Relaxed structures: I4/mmm In(101) on P63/mmc Zr(10-11)

4 cells of In(101) on 2 of Zr(10-11), with [010] along [1-210]; the film is strained by +1.6% and −2.1% in the plane and +0.7% along its normal. The learned potential PET-MAD placed the film on the substrate, for up to three pairs of terminations. DFT then relaxed up to 6 Å on each side of the interface, with the rest of the substrate held and the rest of the film rigid, and the same atoms of each slab alone.

The interface (In20Zr20), relaxed in r2SCAN+rVV10:
40
Lattice="3.2363 0 0 0 11.7091 0 0 0 38.4" pbc="T T F"
Zr 3.23 1.281 7.694
Zr 1.612 7.136 7.694
Zr 3.226 4.511 8.082
Zr 1.608 10.366 8.082
Zr 1.626 2.523 9.965
Zr 0.008 8.378 9.965
Zr 1.617 5.689 10.456
Zr 3.235 11.543 10.456
Zr 0 3.852 12.488
Zr 1.618 9.707 12.488
Zr 1.618 1.148 12.898
Zr 0 7.003 12.898
Zr 1.614 5.203 14.94
Zr 0.006 11.057 14.94
Zr 3.226 2.492 15.336
Zr 1.628 8.346 15.336
Zr 1.619 0.631 17.357
Zr 0 6.485 17.356
Zr 1.584 3.751 17.785
Zr 0.032 9.606 17.786
In 3.172 1.858 19.825
In 1.681 7.712 19.826
In 3.182 4.965 20.16
In 1.669 10.819 20.161
In 2.795 2.057 22.801
In 1.266 4.908 22.841
In 2.056 7.911 22.803
In 0.344 10.765 22.842
In 2.412 0.328 25.562
In 0.794 3.256 25.562
In 2.412 6.183 25.562
In 0.794 9.11 25.562
In 0.8 1.351 28.203
In 2.418 4.278 28.203
In 0.8 7.205 28.203
In 2.418 10.133 28.203
In 2.427 2.368 30.907
In 0.809 5.295 30.907
In 2.427 8.222 30.907
In 0.809 11.15 30.907

The strained slab of I4/mmm In(101) alone (In20), relaxed in r2SCAN+rVV10:
20
Lattice="3.2363 0 0 0 11.7091 0 0 0 24" pbc="T T F"
In 0.819 0.941 6.677
In 2.412 3.868 6.677
In 0.785 6.795 6.677
In 2.424 9.723 6.676
In 2.426 2.09 9.432
In 0.785 5.017 9.432
In 2.391 7.944 9.432
In 0.795 10.871 9.432
In 2.405 0.324 11.999
In 0.787 3.251 11.999
In 2.405 6.178 11.999
In 0.787 9.105 11.999
In 0.793 1.346 14.64
In 2.412 4.273 14.64
In 0.793 7.2 14.64
In 2.412 10.128 14.64
In 2.42 2.363 17.344
In 0.802 5.29 17.344
In 2.42 8.217 17.344
In 0.802 11.145 17.344
